Relaxed structures: F-43m CdSe(110) on Fm-3m Rb2O(111)

4 cells of CdSe(110) on 5 of Rb2O(111), with [1-10] along [1-21]; the film is strained by −3.0% and −5.0% in the plane and +4.0% along its normal. The learned potential PET-MAD placed the film on the substrate, for up to three pairs of terminations. DFT then relaxed up to 6 Å on each side of the interface, with the rest of the substrate held and the rest of the film rigid, and the same atoms of each slab alone.

The interface (44 Cd, 25 O, 50 Rb and 44 Se atoms), relaxed in r2SCAN+rVV10:
163
Lattice="0 8.2129 0 -11.8543 -4.1064 0 0 0 57.6" pbc="T T F"
Rb -9.478 -2.742 6.959
Rb -11.849 1.365 6.959
Rb -7.107 1.365 6.959
Rb -2.366 1.365 6.959
Rb -4.736 5.471 6.959
O -7.119 -1.369 8.129
O -9.49 2.737 8.129
O -4.748 2.737 8.129
O -0.007 2.737 8.129
O -2.377 6.844 8.129
Rb -9.48 -0.002 9.076
Rb -4.739 -0.002 9.076
Rb -11.851 4.105 9.076
Rb -7.11 4.105 9.076
Rb -2.368 4.105 9.076
Rb -7.112 -1.37 11.041
Rb -9.483 2.737 11.041
Rb -4.742 2.737 11.041
Rb 0 2.737 11.041
Rb -2.371 6.843 11.041
O -9.483 0 12.023
O -4.742 0 12.023
O 0 0 12.023
O -7.113 4.106 12.023
O -2.371 4.106 12.023
Rb -9.483 -2.738 12.991
Rb -7.113 1.369 12.991
Rb -2.371 1.369 12.991
Rb -4.742 5.475 12.991
Rb 0 5.475 12.991
Rb -9.483 0 14.927
Rb -4.742 0 14.927
Rb 0 0 14.927
Rb -7.113 4.106 14.927
Rb -2.371 4.106 14.927
O -9.483 -2.738 15.895
O -7.113 1.369 15.895
O -2.371 1.369 15.895
O -4.742 5.475 15.895
O 0 5.475 15.895
Rb -7.113 -1.369 16.862
Rb -9.483 2.738 16.862
Rb -4.742 2.738 16.862
Rb 0 2.738 16.862
Rb -2.371 6.844 16.862
Rb -9.483 -2.738 18.798
Rb -7.113 1.369 18.798
Rb -2.371 1.369 18.798
Rb -4.742 5.475 18.798
Rb 0 5.475 18.798
O -7.113 -1.369 19.766
O -9.483 2.738 19.766
O -4.742 2.738 19.766
O 0 2.738 19.766
O -2.371 6.844 19.766
Rb -9.47 0.03 20.791
Rb -4.742 -0.005 20.783
Rb -7.108 4.098 20.77
Rb -2.378 4.122 20.764
Rb -0.009 8.195 20.786
Rb -0.002 2.76 22.683
Rb -7.142 -1.406 22.761
Rb -9.473 2.792 22.825
Rb -4.706 2.758 22.752
Rb -2.403 6.821 22.817
O -11.847 -4.033 23.583
O -9.507 -0.008 23.628
O -4.749 -0.006 23.576
O -7.076 4.119 23.579
O -2.357 4.094 23.598
Rb -7.029 1.316 24.749
Rb -11.837 1.292 24.835
Rb -2.289 1.378 24.808
Rb -9.639 -2.628 24.948
Rb -4.885 5.435 24.956
Se -6.745 -0.954 27.64
Se -0.732 3.142 27.667
Se -6.686 3.178 27.696
Se -0.77 7.328 27.675
Cd -7.997 1.12 28.538
Cd -2.03 5.224 28.467
Cd -2.046 1.142 28.635
Cd -7.992 5.209 28.581
Cd -5.548 -0.98 30.019
Cd -11.461 -0.949 30.076
Cd -11.488 3.148 30.075
Cd -5.542 3.155 30.087
Se -3.899 5.2 30.221
Se -9.861 -3.014 30.307
Se -9.852 1.108 30.286
Se -3.949 1.084 30.311
Se -6.822 -0.963 32.363
Se -6.847 3.145 32.392
Se -0.924 3.152 32.382
Se -0.924 7.24 32.391
Cd -8.449 1.078 32.544
Cd -2.558 5.196 32.518
Cd -2.521 1.088 32.553
Cd -8.444 5.208 32.554
Se -9.883 -3.017 34.711
Cd -11.488 -0.964 34.711
Cd -5.561 -0.964 34.711
Se -9.883 1.09 34.711
Se -3.956 1.09 34.711
Cd -11.488 3.142 34.711
Cd -5.561 3.142 34.711
Se -3.956 5.196 34.711
Se -6.92 -0.964 36.958
Cd -8.524 1.089 36.959
Cd -2.597 1.089 36.959
Se -6.92 3.143 36.958
Se -0.992 3.143 36.958
Cd -8.524 5.195 36.959
Cd -2.597 5.195 36.959
Se -0.992 7.249 36.958
Se -9.883 -3.017 39.206
Cd -11.488 -0.964 39.206
Cd -5.561 -0.964 39.206
Se -9.883 1.09 39.206
Se -3.956 1.09 39.206
Cd -11.488 3.142 39.206
Cd -5.561 3.142 39.206
Se -3.956 5.196 39.206
Se -6.92 -0.964 41.453
Cd -8.524 1.089 41.454
Cd -2.597 1.089 41.454
Se -6.92 3.143 41.453
Se -0.992 3.143 41.453
Cd -8.524 5.195 41.454
Cd -2.597 5.195 41.454
Se -0.992 7.249 41.453
Se -9.883 -3.017 43.701
Cd -11.488 -0.964 43.701
Cd -5.561 -0.964 43.701
Se -9.883 1.09 43.701
Se -3.956 1.09 43.701
Cd -11.488 3.142 43.701
Cd -5.561 3.142 43.701
Se -3.956 5.196 43.701
Cd -8.467 1.095 45.885
Cd -2.54 1.095 45.885
Cd -8.467 5.201 45.885
Cd -2.54 5.201 45.885
Se -6.861 -0.957 45.992
Se -6.861 3.15 45.992
Se -0.933 3.15 45.992
Se -0.933 7.256 45.992
Se -9.892 -2.999 48.092
Se -9.892 1.107 48.092
Se -3.965 1.107 48.092
Se -3.965 5.213 48.092
Cd -11.501 -0.947 48.339
Cd -5.573 -0.947 48.339
Cd -11.501 3.16 48.339
Cd -5.573 3.16 48.339
Cd -8.05 1.106 49.869
Cd -2.123 1.106 49.869
Cd -8.05 5.213 49.869
Cd -2.123 5.213 49.869
Se -6.746 -0.947 50.666
Se -6.746 3.159 50.666
Se -0.819 3.159 50.666
Se -0.819 7.265 50.666

The strained slab of F-43m CdSe(110) alone (44 Cd and 44 Se atoms), relaxed in r2SCAN+rVV10:
88
Lattice="0 8.2129 0 -11.8543 -4.1064 0 0 0 36" pbc="T T F"
Se -6.754 -0.96 6.54
Se -6.754 3.146 6.54
Se -0.827 3.146 6.54
Se -0.827 7.253 6.54
Cd -8.057 1.094 7.337
Cd -2.13 1.094 7.337
Cd -8.057 5.2 7.337
Cd -2.13 5.2 7.337
Cd -11.509 -0.959 8.867
Cd -5.582 -0.959 8.867
Cd -11.509 3.147 8.867
Cd -5.582 3.147 8.867
Se -9.9 -3.012 9.113
Se -9.9 1.094 9.113
Se -3.973 1.094 9.113
Se -3.973 5.201 9.113
Se -6.869 -0.969 11.214
Se -6.869 3.137 11.214
Se -0.942 3.137 11.214
Se -0.942 7.243 11.214
Cd -8.475 1.082 11.319
Cd -2.548 1.082 11.319
Cd -8.475 5.189 11.319
Cd -2.548 5.189 11.319
Se -9.891 -3.03 13.505
Cd -11.496 -0.977 13.505
Cd -5.569 -0.977 13.505
Se -9.891 1.077 13.505
Se -3.964 1.077 13.505
Cd -11.496 3.129 13.505
Cd -5.569 3.129 13.505
Se -3.964 5.183 13.505
Se -6.928 -0.976 15.752
Cd -8.532 1.076 15.753
Cd -2.605 1.076 15.753
Se -6.928 3.13 15.752
Se -1 3.13 15.752
Cd -8.532 5.183 15.753
Cd -2.605 5.183 15.753
Se -1 7.236 15.752
Se -9.891 -3.03 18
Cd -11.496 -0.977 18
Cd -5.569 -0.977 18
Se -9.891 1.077 18
Se -3.964 1.077 18
Cd -11.496 3.129 18
Cd -5.569 3.129 18
Se -3.964 5.183 18
Se -6.928 -0.976 20.247
Cd -8.532 1.076 20.247
Cd -2.605 1.076 20.247
Se -6.928 3.13 20.247
Se -1 3.13 20.247
Cd -8.532 5.183 20.247
Cd -2.605 5.183 20.247
Se -1 7.236 20.247
Se -9.891 -3.03 22.494
Cd -11.496 -0.977 22.495
Cd -5.569 -0.977 22.495
Se -9.891 1.077 22.494
Se -3.964 1.077 22.494
Cd -11.496 3.129 22.495
Cd -5.569 3.129 22.495
Se -3.964 5.183 22.494
Cd -8.475 1.082 24.679
Cd -2.548 1.082 24.679
Cd -8.475 5.189 24.679
Cd -2.548 5.189 24.679
Se -6.869 -0.97 24.786
Se -6.869 3.137 24.786
Se -0.942 3.137 24.786
Se -0.942 7.243 24.786
Se -9.9 -3.012 26.886
Se -9.9 1.094 26.886
Se -3.973 1.094 26.886
Se -3.973 5.2 26.886
Cd -11.509 -0.96 27.133
Cd -5.582 -0.96 27.133
Cd -11.509 3.147 27.133
Cd -5.582 3.147 27.133
Cd -8.058 1.093 28.663
Cd -2.131 1.093 28.663
Cd -8.058 5.2 28.663
Cd -2.131 5.2 28.663
Se -6.754 -0.96 29.46
Se -6.754 3.146 29.46
Se -0.827 3.146 29.46
Se -0.827 7.253 29.46
